Relaxed crystal structures

AgLaF4 (I4/mcm), relaxed in r2SCAN:
{"group": "I4/mcm", "cell": {"a": 5.753, "c": 11.593}, "sites": [["La", "4a", 0, 0, 0.25], ["Ag", "4d", 0, 0.5, 0], ["F", "16l", 0.2362, 0.7362, 0.1355]]}

AgYF4 (I4/mcm), relaxed in r2SCAN:
{"group": "I4/mcm", "cell": {"a": 5.352, "c": 12.074}, "sites": [["Y", "4a", 0, 0, 0.25], ["Ag", "4d", 0, 0.5, 0], ["F", "16l", 0.2034, 0.7034, 0.149]]}

AgScF4 (I4/mcm), relaxed in r2SCAN:
{"group": "I4/mcm", "cell": {"a": 5.008, "c": 12.108}, "sites": [["Sc", "4a", 0, 0, 0.25], ["Ag", "4d", 0, 0.5, 0], ["F", "16l", 0.1978, 0.6978, 0.1555]]}

TlAgF4 (I4/mcm), relaxed in r2SCAN:
{"group": "I4/mcm", "cell": {"a": 5.342, "c": 11.937}, "sites": [["Tl", "4a", 0, 0, 0.25], ["Ag", "4d", 0, 0.5, 0], ["F", "16l", 0.211, 0.711, 0.1448]]}
